Relaxed crystal structures

Sr3Au2Zn3 (Cmcm), relaxed in r2SCAN+rVV10:
{"group": "Cmcm", "cell": {"a": 4.443, "b": 11.452, "c": 16.417}, "sites": [["Sr", "4c", 0, 0.0849, 0.25], ["Sr", "8f", 0, 0.3681, 0.0929], ["Au", "8f", 0, 0.337, 0.6154], ["Zn", "4c", 0, 0.7933, 0.25], ["Zn", "8f", 0, 0.0828, 0.0519]]}

SrNi2Zn3 (P4/nmm), relaxed in r2SCAN+rVV10:
{"group": "P4/nmm", "origin": 2, "cell": {"a": 3.759, "c": 15.471}, "sites": [["Zn", "2a", 0.75, 0.25, 0], ["Ni", "2c", 0.25, 0.25, 0.1061], ["Ni", "2c", 0.25, 0.25, 0.8958], ["Zn", "4f", 0.75, 0.25, 0.2095], ["Sr", "2c", 0.25, 0.25, 0.3879]]}

Sr7Zn5Si5 (P-6m2), relaxed in r2SCAN+rVV10:
{"group": "P-6m2", "cell": {"a": 4.262, "c": 29.667}, "sites": [["Zn", "1c", "1/3", "2/3", 0], ["Si", "1e", "2/3", "1/3", 0], ["Sr", "2g", 0, 0, 0.0757], ["Si", "2h", "1/3", "2/3", 0.1513], ["Zn", "2i", "2/3", "1/3", 0.1515], ["Sr", "2g", 0, 0, 0.2269], ["Zn", "2h", "1/3", "2/3", 0.3036], ["Si", "2i", "2/3", "1/3", 0.3033], ["Sr", "2g", 0, 0, 0.3764], ["Sr", "1f", "2/3", "1/3", 0.5]]}

SrTi4Zn (P-3m1), relaxed in r2SCAN+rVV10:
{"group": "P-3m1", "cell": {"a": 4.476, "c": 32.102}, "sites": [["Ti", "2d", "1/3", "2/3", 0], ["Ti", "2c", 0, 0, 0.0443], ["Ti", "2d", "1/3", "2/3", 0.0882], ["Ti", "2d", "1/3", "2/3", 0.9119], ["Ti", "2c", 0, 0, 0.1328], ["Ti", "2d", "1/3", "2/3", 0.175], ["Ti", "2d", "1/3", "2/3", 0.8252], ["Ti", "2c", 0, 0, 0.2221], ["Zn", "2d", "1/3", "2/3", 0.262], ["Zn", "2d", "1/3", "2/3", 0.7386], ["Sr", "2c", 0, 0, 0.3325], ["Sr", "2d", "1/3", "2/3", 0.4453]]}

SrTi4Zn (P-3m1), no spin, relaxed in r2SCAN+rVV10:
{"group": "P-3m1", "cell": {"a": 4.475, "c": 32.167}, "sites": [["Ti", "2d", "1/3", "2/3", 0], ["Ti", "2c", 0, 0, 0.0442], ["Ti", "2d", "1/3", "2/3", 0.088], ["Ti", "2d", "1/3", "2/3", 0.912], ["Ti", "2c", 0, 0, 0.1326], ["Ti", "2d", "1/3", "2/3", 0.1746], ["Ti", "2d", "1/3", "2/3", 0.8254], ["Ti", "2c", 0, 0, 0.2216], ["Zn", "2d", "1/3", "2/3", 0.2613], ["Zn", "2d", "1/3", "2/3", 0.7389], ["Sr", "2c", 0, 0, 0.3323], ["Sr", "2d", "1/3", "2/3", 0.4458]]}

Sr3Sc4Zn10 (P-6m2), relaxed in r2SCAN+rVV10:
{"group": "P-6m2", "cell": {"a": 4.338, "c": 23.897}, "sites": [["Zn", "1c", "1/3", "2/3", 0], ["Zn", "1e", "2/3", "1/3", 0], ["Sc", "2g", 0, 0, 0.0657], ["Zn", "2h", "1/3", "2/3", 0.1323], ["Zn", "2i", "2/3", "1/3", 0.1335], ["Sc", "2g", 0, 0, 0.1988], ["Zn", "2h", "1/3", "2/3", 0.2556], ["Zn", "2i", "2/3", "1/3", 0.2559], ["Sr", "2g", 0, 0, 0.3485], ["Sr", "1f", "2/3", "1/3", 0.5]]}

Sr3Sc4Zn10 (P-6m2), relaxed in PBEsol:
{"group": "P-6m2", "cell": {"a": 4.323, "c": 23.732}, "sites": [["Zn", "1c", "1/3", "2/3", 0], ["Zn", "1e", "2/3", "1/3", 0], ["Sc", "2g", 0, 0, 0.0657], ["Zn", "2h", "1/3", "2/3", 0.1323], ["Zn", "2i", "2/3", "1/3", 0.1328], ["Sc", "2g", 0, 0, 0.1987], ["Zn", "2h", "1/3", "2/3", 0.2555], ["Zn", "2i", "2/3", "1/3", 0.2554], ["Sr", "2g", 0, 0, 0.3485], ["Sr", "1f", "2/3", "1/3", 0.5]]}

Sr3Zr4Zn10 (P-6m2), relaxed in r2SCAN+rVV10:
{"group": "P-6m2", "cell": {"a": 4.322, "c": 24.01}, "sites": [["Zn", "1c", "1/3", "2/3", 0], ["Zn", "1e", "2/3", "1/3", 0], ["Zr", "2g", 0, 0, 0.0655], ["Zn", "2h", "1/3", "2/3", 0.1314], ["Zn", "2i", "2/3", "1/3", 0.1315], ["Zr", "2g", 0, 0, 0.1992], ["Zn", "2h", "1/3", "2/3", 0.2541], ["Zn", "2i", "2/3", "1/3", 0.2545], ["Sr", "2g", 0, 0, 0.3486], ["Sr", "1f", "2/3", "1/3", 0.5]]}

Sr3Hf4Zn10 (P-6m2), relaxed in r2SCAN+rVV10:
{"group": "P-6m2", "cell": {"a": 4.302, "c": 23.787}, "sites": [["Zn", "1c", "1/3", "2/3", 0], ["Zn", "1e", "2/3", "1/3", 0], ["Hf", "2g", 0, 0, 0.0647], ["Zn", "2h", "1/3", "2/3", 0.1294], ["Zn", "2i", "2/3", "1/3", 0.1295], ["Hf", "2g", 0, 0, 0.1964], ["Zn", "2h", "1/3", "2/3", 0.2512], ["Zn", "2i", "2/3", "1/3", 0.2516], ["Sr", "2g", 0, 0, 0.3471], ["Sr", "1f", "2/3", "1/3", 0.5]]}

Sr3Nb4Zn10 (P-6m2), relaxed in r2SCAN+rVV10:
{"group": "P-6m2", "cell": {"a": 4.249, "c": 23.212}, "sites": [["Zn", "1c", "1/3", "2/3", 0], ["Zn", "1e", "2/3", "1/3", 0], ["Nb", "2g", 0, 0, 0.0638], ["Zn", "2h", "1/3", "2/3", 0.1251], ["Zn", "2i", "2/3", "1/3", 0.1251], ["Nb", "2g", 0, 0, 0.1904], ["Zn", "2h", "1/3", "2/3", 0.2442], ["Zn", "2i", "2/3", "1/3", 0.2449], ["Sr", "2g", 0, 0, 0.3463], ["Sr", "1f", "2/3", "1/3", 0.5]]}

Sr2Hf3Zn7 (P-3m1), relaxed in r2SCAN+rVV10:
{"group": "P-3m1", "cell": {"a": 4.278, "c": 33.729}, "sites": [["Zn", "2d", "1/3", "2/3", 0.0044], ["Hf", "2c", 0, 0, 0.0465], ["Zn", "2d", "1/3", "2/3", 0.0891], ["Zn", "2d", "1/3", "2/3", 0.9036], ["Hf", "2c", 0, 0, 0.1389], ["Zn", "2d", "1/3", "2/3", 0.1874], ["Zn", "2d", "1/3", "2/3", 0.8172], ["Hf", "2c", 0, 0, 0.2323], ["Zn", "2d", "1/3", "2/3", 0.2722], ["Zn", "2d", "1/3", "2/3", 0.7287], ["Sr", "2c", 0, 0, 0.3396], ["Sr", "2d", "1/3", "2/3", 0.4475]]}

SrHfZn3 (R-3m), relaxed in r2SCAN+rVV10:
{"group": "R-3m", "cell": {"a": 4.347, "c": 41.801}, "sites": [["Zn", "6c", 0, 0, 0.3331], ["Hf", "6c", 0, 0, 0.0375], ["Zn", "6c", 0, 0, 0.4014], ["Zn", "6c", 0, 0, 0.2652], ["Sr", "6c", 0, 0, 0.1223]]}

Sr2Hf3Zn7 (P3m1), relaxed in r2SCAN+rVV10:
{"group": "P3m1", "cell": {"a": 4.37, "c": 16.059}, "sites": [["Sr", "1a", 0, 0, 0], ["Zn", "1b", "1/3", "2/3", 0.1416], ["Zn", "1c", "2/3", "1/3", 0.14], ["Hf", "1a", 0, 0, 0.221], ["Zn", "1b", "1/3", "2/3", 0.3118], ["Zn", "1c", "2/3", "1/3", 0.3269], ["Hf", "1a", 0, 0, 0.4164], ["Zn", "1b", "1/3", "2/3", 0.4752], ["Hf", "1c", "2/3", "1/3", 0.5459], ["Zn", "1a", 0, 0, 0.6238], ["Zn", "1b", "1/3", "2/3", 0.6347], ["Sr", "1c", "2/3", "1/3", 0.7697]]}

Sr2Hf3Zn7 (R-3m), relaxed in r2SCAN+rVV10:
{"group": "R-3m", "cell": {"a": 4.282, "c": 100.935}, "sites": [["Zn", "6c", 0, 0, 0.3346], ["Zn", "6c", 0, 0, 0.3632], ["Zn", "6c", 0, 0, 0.3015], ["Zn", "6c", 0, 0, 0.3956], ["Zn", "6c", 0, 0, 0.2723], ["Zn", "6c", 0, 0, 0.424], ["Zn", "6c", 0, 0, 0.2428], ["Hf", "6c", 0, 0, 0.0155], ["Hf", "6c", 0, 0, 0.0463], ["Hf", "6c", 0, 0, 0.0775], ["Sr", "6c", 0, 0, 0.1131], ["Sr", "6c", 0, 0, 0.1842]]}
